Relaxed point defects in Hf3SnO7 (Pca21)

Each is one defect in a periodic cell, named by the atoms that it adds and removes. Nearby atoms may have rearranged, and its site needn't be the most stable one. Unless it was free, the lattice is the bulk crystal's, which may come from another functional.

Sc in place of one Hf atom (Hf47O112ScSn16, charge +1), loosely relaxed in r2SCAN+rVV10:
176
Lattice="10.4772 0 0 5.2386 0 -10.1852 0 19.9509 0" pbc="T T T"
Hf 8.021 1.34 -10.181
Hf 13.238 1.31 -10.17
Hf 5.317 3.619 -10.156
Hf 10.645 3.66 -10.174
Hf 13.262 6.3 -10.162
Sn 10.626 8.691 -10.181
Hf 5.4 13.662 -10.17
Hf 10.641 13.658 -10.168
Hf 5.408 18.621 -10.184
Sn 5.3 8.775 -10.119
Sc 8.19 6.357 -10.004
O 6.566 7.405 -9.014
O 6.622 2.312 -8.927
O 11.869 2.298 -8.917
O 9.244 2.701 -8.916
O 14.476 2.683 -8.9
O 11.857 7.286 -8.863
O 14.486 7.708 -8.888
O 6.662 12.317 -8.904
O 11.904 12.307 -8.905
O 9.217 12.672 -8.917
O 14.457 12.669 -8.913
O 6.638 17.273 -8.92
O 11.87 17.265 -8.924
O 9.255 17.667 -8.919
O 14.492 17.663 -8.922
O 9.346 7.698 -8.827
O 8.549 0.354 -8.365
O 5.968 4.675 -8.412
O 13.822 5.329 -8.369
O 8.557 15.327 -8.356
O 13.795 15.323 -8.361
O 5.939 19.612 -8.358
O 11.175 19.613 -8.369
O 13.789 0.343 -8.347
O 11.188 4.644 -8.346
O 5.938 14.629 -8.343
O 11.175 14.621 -8.339
O 8.606 5.33 -8.227
Sn 7.772 8.701 -7.675
Sn 5.133 11.303 -7.678
Sn 10.362 11.292 -7.66
Hf 5.059 1.322 -7.626
Hf 10.294 1.331 -7.645
Hf 7.674 3.654 -7.622
Hf 12.914 3.655 -7.635
Hf 5.085 6.331 -7.646
Hf 10.349 6.315 -7.553
Sn 12.961 8.684 -7.614
Hf 7.703 13.656 -7.618
Hf 12.94 13.654 -7.618
Hf 5.06 16.308 -7.643
Hf 10.299 16.307 -7.641
Hf 7.68 18.62 -7.637
Hf 12.912 18.609 -7.641
O 6.445 2.3 -6.37
O 11.695 2.289 -6.385
O 3.833 2.693 -6.367
O 9.066 2.69 -6.367
O 6.516 7.3 -6.421
O 3.823 7.648 -6.351
O 6.436 12.295 -6.362
O 11.681 12.298 -6.354
O 3.885 12.62 -6.375
O 9.123 12.651 -6.37
O 6.452 17.26 -6.373
O 11.688 17.258 -6.374
O 3.831 17.656 -6.375
O 9.07 17.661 -6.374
O 11.744 7.327 -6.258
O 9.06 7.675 -6.328
O 4.536 0.339 -5.815
O 9.77 0.348 -5.817
O 7.135 4.637 -5.814
O 12.389 4.651 -5.828
O 4.532 5.345 -5.825
O 7.158 14.614 -5.79
O 12.399 14.616 -5.794
O 4.526 15.309 -5.821
O 9.768 15.319 -5.814
O 7.152 19.607 -5.81
O 12.387 19.597 -5.817
O 9.787 5.344 -5.742
Hf 2.794 1.312 -5.115
Hf 8.027 1.329 -5.085
Hf 10.641 3.625 -5.113
Hf 5.403 3.663 -5.089
Hf 8.001 6.319 -5.099
Sn 5.377 8.669 -5.137
Sn 2.723 11.293 -5.106
Sn 7.972 11.289 -5.111
Hf 5.391 13.648 -5.078
Hf 10.629 13.651 -5.077
Hf 2.787 16.306 -5.092
Hf 8.028 16.304 -5.093
Hf 5.41 18.609 -5.094
Hf 10.642 18.618 -5.095
Hf 2.781 6.307 -5.048
Sn 10.577 8.698 -5.035
O 6.631 2.293 -3.823
O 11.875 2.256 -3.845
O 4.016 2.677 -3.831
O 9.262 2.68 -3.815
O 6.579 7.304 -3.837
O 9.247 7.617 -3.813
O 4.037 7.68 -3.81
O 6.645 12.302 -3.809
O 11.886 12.313 -3.811
O 3.962 12.659 -3.829
O 9.2 12.667 -3.825
O 6.634 17.262 -3.829
O 11.873 17.265 -3.828
O 4.018 17.659 -3.829
O 9.253 17.661 -3.83
O 11.83 7.368 -3.635
O 3.313 0.345 -3.272
O 8.557 0.346 -3.259
O 5.941 4.644 -3.26
O 11.202 4.601 -3.341
O 3.361 5.301 -3.305
O 8.542 5.297 -3.272
O 5.93 14.621 -3.252
O 11.17 14.628 -3.252
O 3.319 15.324 -3.265
O 8.556 15.326 -3.261
O 5.935 19.608 -3.267
O 11.164 19.603 -3.264
Hf 2.461 3.607 -2.646
Hf 10.263 6.209 -2.577
Sn 7.778 8.65 -2.557
Sn 2.659 8.797 -2.612
Sn 5.12 11.311 -2.57
Sn 10.355 11.307 -2.569
Hf 2.435 18.621 -2.552
Hf 7.677 18.611 -2.552
Hf 5.054 1.319 -2.544
Hf 10.292 1.321 -2.533
Hf 7.659 3.628 -2.533
Hf 5.067 6.306 -2.501
Hf 2.456 13.656 -2.531
Hf 7.698 13.654 -2.533
Hf 5.06 16.306 -2.545
Hf 10.301 16.312 -2.546
O 6.42 2.296 -1.275
O 1.205 2.399 -1.279
O 3.788 2.723 -1.277
O 9.033 2.656 -1.265
O 1.544 6.187 -1.329
O 6.569 7.297 -1.265
O 9.21 7.629 -1.257
O 1.207 12.307 -1.262
O 6.451 12.288 -1.261
O 3.9 12.672 -1.286
O 9.125 12.667 -1.275
O 1.214 17.275 -1.278
O 6.45 17.265 -1.282
O 3.828 17.67 -1.281
O 9.07 17.67 -1.282
O 3.843 7.74 -1.247
O 1.812 4.782 -0.86
O 4.525 0.361 -0.716
O 9.776 0.359 -0.701
O 7.144 4.632 -0.707
O 4.564 5.332 -0.722
O 9.703 5.253 -0.75
O 1.922 14.629 -0.708
O 7.16 14.623 -0.708
O 4.537 15.33 -0.712
O 9.775 15.332 -0.717
O 1.896 19.641 -0.742
O 7.144 19.605 -0.728
Sn 2.754 11.316 -0.014
Sn 7.989 11.306 -0.014
Hf 2.789 16.312 0.001
Hf 8.028 16.31 -0.003
Hf 5.401 18.619 -0.005

Sc in place of one Hf atom (Hf95O224ScSn32, charge -1), relaxed in r2SCAN+rVV10:
352
Lattice="-10.4772 0 10.1852 -10.4772 0 -10.1852 0 -19.9509 0" pbc="T T T"
O -11.714 -17.256 -8.926
O -11.685 -12.301 -8.913
O -11.749 -7.287 -8.924
O -11.697 -2.291 -8.922
O -9.776 -15.312 -8.358
O -9.782 -5.328 -8.344
O -9.783 -0.355 -8.347
Hf -10.644 -18.608 -7.658
Hf -8.034 -16.328 -7.664
Sn -7.977 -11.289 -7.667
Sn -10.597 -8.659 -7.666
Hf -10.635 -13.649 -7.63
Hf -8.016 -6.301 -7.627
Hf -10.649 -3.636 -7.644
Hf -8.033 -1.322 -7.639
O -9.257 -17.667 -6.372
O -11.876 -17.259 -6.379
O -6.643 -17.26 -6.364
O -9.209 -12.66 -6.379
O -11.897 -12.301 -6.363
O -6.659 -12.304 -6.363
O -9.274 -7.646 -6.363
O -11.827 -7.287 -6.377
O -6.587 -7.288 -6.377
O -9.263 -2.692 -6.367
O -11.88 -2.288 -6.377
O -6.638 -2.289 -6.374
O -11.173 -19.603 -5.81
O -13.798 -15.324 -5.814
O -8.561 -15.325 -5.812
O -11.173 -14.622 -5.799
O -13.792 -5.326 -5.798
O -8.553 -5.328 -5.797
O -11.179 -4.627 -5.81
O -8.555 -0.355 -5.793
O -13.792 -0.345 -5.813
Hf -12.916 -18.618 -5.099
Hf -7.681 -18.621 -5.096
Hf -15.543 -16.314 -5.095
Hf -10.299 -16.309 -5.101
Hf -12.94 -13.653 -5.083
Hf -7.703 -13.656 -5.086
Sn -15.6 -11.298 -5.12
Sn -10.361 -11.295 -5.122
Sn -12.978 -8.658 -5.12
Sn -7.739 -8.658 -5.121
Hf -15.558 -6.298 -5.079
Hf -10.32 -6.299 -5.081
Hf -12.922 -3.64 -5.095
Hf -7.685 -3.639 -5.096
Hf -15.539 -1.326 -5.09
Hf -10.302 -1.327 -5.095
O -14.31 -17.659 -3.836
O -9.074 -17.663 -3.829
O -16.937 -17.269 -3.844
O -11.691 -17.264 -3.831
O -6.458 -17.263 -3.823
O -14.369 -12.666 -3.833
O -9.132 -12.667 -3.833
O -16.922 -12.305 -3.816
O -11.683 -12.305 -3.818
O -6.445 -12.304 -3.818
O -14.3 -7.646 -3.817
O -9.062 -7.645 -3.817
O -16.985 -7.289 -3.831
O -11.747 -7.286 -3.831
O -6.509 -7.284 -3.831
O -14.311 -2.689 -3.827
O -9.075 -2.689 -3.823
O -16.925 -2.295 -3.831
O -11.693 -2.29 -3.831
O -6.457 -2.288 -3.828
O -12.392 -19.604 -3.267
O -7.162 -19.604 -3.257
O -15.015 -15.325 -3.268
O -9.776 -15.326 -3.265
O -4.543 -15.324 -3.266
O -12.401 -14.624 -3.255
O -7.165 -14.624 -3.253
O -15.018 -5.329 -3.251
O -9.781 -5.327 -3.251
O -4.543 -5.326 -3.251
O -12.394 -4.627 -3.264
O -7.157 -4.625 -3.262
O -15.007 -0.346 -3.271
O -9.779 -0.349 -3.259
O -4.543 -0.349 -3.259
Hf -10.652 -18.619 -2.551
Hf -13.273 -16.312 -2.55
Hf -8.033 -16.31 -2.551
Hf -2.798 -16.31 -2.551
Sn -13.219 -11.297 -2.575
Sn -7.982 -11.298 -2.578
Sn -2.738 -11.296 -2.578
Sn -15.835 -8.661 -2.574
Sn -10.595 -8.657 -2.573
Sn -5.358 -8.656 -2.574
Hf -15.907 -18.62 -2.533
Hf -5.417 -18.62 -2.55
Hf -15.88 -13.656 -2.53
Hf -10.64 -13.654 -2.538
Hf -5.399 -13.651 -2.538
Hf -13.255 -6.299 -2.534
Hf -8.016 -6.299 -2.535
Hf -2.777 -6.299 -2.533
Hf -15.891 -3.641 -2.546
Hf -10.652 -3.64 -2.548
Hf -5.412 -3.64 -2.548
Hf -13.274 -1.328 -2.549
Hf -8.035 -1.331 -2.548
Hf -2.794 -1.329 -2.549
O -14.481 -17.672 -1.288
O -9.26 -17.663 -1.285
O -4.031 -17.662 -1.285
O -11.874 -17.263 -1.285
O -6.644 -17.264 -1.281
O -1.423 -17.265 -1.283
O -17.081 -17.23 -1.302
O -14.447 -12.66 -1.286
O -9.21 -12.665 -1.288
O -3.972 -12.662 -1.288
O -17.134 -12.296 -1.271
O -11.896 -12.309 -1.273
O -6.657 -12.303 -1.272
O -1.419 -12.302 -1.272
O -14.511 -7.648 -1.271
O -9.273 -7.645 -1.27
O -4.036 -7.645 -1.27
O -17.065 -7.295 -1.284
O -11.825 -7.287 -1.285
O -6.588 -7.286 -1.284
O -1.35 -7.29 -1.285
O -14.499 -2.687 -1.282
O -9.26 -2.688 -1.279
O -4.022 -2.688 -1.28
O -17.122 -2.307 -1.286
O -11.878 -2.29 -1.284
O -6.642 -2.289 -1.283
O -1.403 -2.29 -1.288
O -16.399 -19.627 -0.754
O -11.173 -19.603 -0.719
O -5.94 -19.605 -0.717
O -19.038 -15.309 -0.718
O -13.802 -15.328 -0.724
O -8.562 -15.325 -0.72
O -3.328 -15.322 -0.72
O -16.407 -14.607 -0.695
O -11.175 -14.626 -0.708
O -5.94 -14.623 -0.71
O -19.03 -5.336 -0.703
O -13.791 -5.328 -0.705
O -8.553 -5.326 -0.705
O -3.316 -5.326 -0.705
O -16.418 -4.636 -0.718
O -11.178 -4.626 -0.717
O -5.941 -4.625 -0.717
O -19.056 -0.369 -0.739
O -13.779 -0.356 -0.715
O -8.557 -0.349 -0.717
O -3.324 -0.348 -0.719
Sc -18.156 -18.633 0.016
Hf -12.923 -18.619 -0.006
Hf -7.684 -18.62 -0.005
Hf -2.449 -18.619 -0.004
Hf -20.775 -16.321 -0.005
Hf -15.565 -16.328 -0.011
Hf -10.306 -16.311 -0.005
Hf -5.069 -16.308 -0.005
Hf -12.946 -13.658 0.009
Hf -7.703 -13.65 0.009
Hf -2.46 -13.652 0.009
Hf -18.178 -13.647 0.015
Sn -20.84 -11.289 -0.032
Sn -15.599 -11.292 -0.028
Sn -10.365 -11.298 -0.031
Sn -5.121 -11.295 -0.028
Sn -18.218 -8.663 -0.025
Sn -12.977 -8.659 -0.028
Sn -7.739 -8.655 -0.025
Sn -2.501 -8.658 -0.028
Hf -20.797 -6.302 0.012
Hf -15.559 -6.303 0.013
Hf -10.32 -6.299 0.013
Hf -5.08 -6.298 0.013
Hf -18.164 -3.643 -0.002
Hf -12.926 -3.639 -0.002
Hf -7.684 -3.641 -0.001
Hf -2.442 -3.638 -0.002
Hf -20.761 -1.318 -0.008
Hf -15.548 -1.317 -0.005
Hf -10.303 -1.33 -0.003
Hf -5.063 -1.331 -0.002
O -19.588 -17.654 1.27
O -14.316 -17.664 1.256
O -9.078 -17.663 1.258
O -3.845 -17.661 1.26
O -11.697 -17.263 1.262
O -6.461 -17.264 1.26
O -16.93 -17.243 1.286
O -19.609 -12.651 1.26
O -14.37 -12.665 1.258
O -9.131 -12.665 1.259
O -3.894 -12.665 1.26
O -16.92 -12.296 1.278
O -11.685 -12.306 1.274
O -6.446 -12.305 1.274
O -19.54 -7.647 1.276
O -14.299 -7.648 1.276
O -9.062 -7.643 1.276
O -3.824 -7.644 1.276
O -16.986 -7.29 1.262
O -11.747 -7.285 1.261
O -6.509 -7.284 1.263
O -19.552 -2.693 1.266
O -14.309 -2.693 1.27
O -9.076 -2.687 1.266
O -3.837 -2.686 1.265
O -16.931 -2.294 1.26
O -11.693 -2.289 1.261
O -6.455 -2.289 1.263
O -12.396 -19.605 1.827
O -7.16 -19.605 1.824
O -1.922 -19.6 1.827
O -15.013 -15.32 1.83
O -9.778 -15.325 1.823
O -4.542 -15.325 1.825
O -17.646 -14.615 1.844
O -12.402 -14.626 1.838
O -7.165 -14.624 1.835
O -1.929 -14.618 1.842
O -15.019 -5.329 1.841
O -9.781 -5.325 1.841
O -4.543 -5.325 1.842
O -17.632 -4.63 1.831
O -12.394 -4.627 1.829
O -7.157 -4.624 1.829
O -1.918 -4.626 1.829
O -15.009 -0.346 1.826
O -9.779 -0.346 1.826
O -4.539 -0.346 1.826
O -17.619 -19.614 1.895
Hf -15.91 -18.619 2.537
Hf -10.657 -18.619 2.542
Hf -5.415 -18.619 2.539
Hf -13.28 -16.312 2.539
Hf -8.035 -16.31 2.539
Hf -2.795 -16.309 2.54
Sn -13.222 -11.298 2.516
Sn -7.98 -11.298 2.521
Sn -2.743 -11.296 2.517
Sn -15.834 -8.66 2.52
Sn -10.597 -8.657 2.519
Sn -5.357 -8.656 2.52
Hf -15.889 -3.639 2.542
Hf -10.653 -3.64 2.545
Hf -5.412 -3.639 2.548
Hf -13.276 -1.329 2.542
Hf -8.035 -1.33 2.543
Hf -2.791 -1.327 2.542
Hf -15.88 -13.656 2.554
Hf -10.639 -13.653 2.556
Hf -5.4 -13.653 2.557
Hf -13.255 -6.299 2.558
Hf -8.015 -6.297 2.561
Hf -2.777 -6.298 2.558
O -14.499 -17.662 3.808
O -9.262 -17.661 3.801
O -4.021 -17.664 3.804
O -11.881 -17.264 3.808
O -6.64 -17.263 3.801
O -14.447 -12.665 3.805
O -9.21 -12.665 3.806
O -3.972 -12.665 3.805
O -11.895 -12.305 3.819
O -6.657 -12.308 3.822
O -14.512 -7.645 3.822
O -9.273 -7.645 3.822
O -4.035 -7.644 3.822
O -11.826 -7.287 3.808
O -6.588 -7.286 3.809
O -14.499 -2.688 3.812
O -9.26 -2.688 3.812
O -4.021 -2.685 3.812
O -11.88 -2.29 3.807
O -6.643 -2.288 3.809
O -16.406 -19.596 4.401
O -11.179 -19.603 4.371
O -5.936 -19.607 4.362
O -13.801 -15.326 4.374
O -8.56 -15.324 4.365
O -16.411 -14.621 4.389
O -11.175 -14.623 4.383
O -5.936 -14.626 4.385
O -13.792 -5.327 4.387
O -8.554 -5.325 4.388
O -16.418 -4.626 4.377
O -11.18 -4.627 4.374
O -5.94 -4.626 4.376
O -13.794 -0.35 4.377
O -8.561 -0.346 4.365
Hf -12.923 -18.618 5.088
Hf -7.681 -18.619 5.083
Hf -15.546 -16.313 5.087
Hf -10.302 -16.309 5.09
Hf -12.94 -13.653 5.102
Hf -7.701 -13.657 5.11
Sn -15.601 -11.298 5.059
Sn -10.36 -11.297 5.066
Sn -12.978 -8.657 5.067
Sn -7.739 -8.659 5.065
Hf -15.558 -6.299 5.104
Hf -10.319 -6.299 5.106
Hf -12.924 -3.64 5.09
Hf -7.685 -3.636 5.097
Hf -15.54 -1.328 5.093
Hf -10.301 -1.328 5.091
O -9.075 -17.665 6.341
O -14.318 -17.664 6.354
O -11.697 -17.262 6.355
O -14.369 -12.665 6.351
O -9.129 -12.661 6.353
O -11.683 -12.307 6.366
O -14.301 -7.645 6.369
O -9.062 -7.647 6.368
O -11.747 -7.286 6.355
O -14.314 -2.688 6.359
O -9.077 -2.683 6.36
O -11.696 -2.289 6.352
O -12.406 -19.604 6.918
O -7.157 -19.611 6.895
O -9.776 -15.318 6.907
O -12.405 -14.625 6.931
O -7.162 -14.625 6.935
O -9.78 -5.328 6.933
O -12.398 -4.627 6.919
O -7.156 -4.632 6.92
O -9.787 -0.343 6.91
Hf -10.649 -18.613 7.64
Sn -7.981 -11.29 7.611
Sn -10.596 -8.661 7.611
Hf -10.651 -3.64 7.635
Hf -8.028 -16.328 7.653
Hf -10.634 -13.657 7.651
Hf -8.015 -6.303 7.653
Hf -8.041 -1.311 7.659
O -9.297 -17.617 8.868
O -9.211 -12.654 8.898
O -9.275 -7.651 8.915
O -9.265 -2.712 8.905
O -11.189 -19.599 9.468
O -11.179 -14.622 9.476
O -11.182 -4.632 9.466
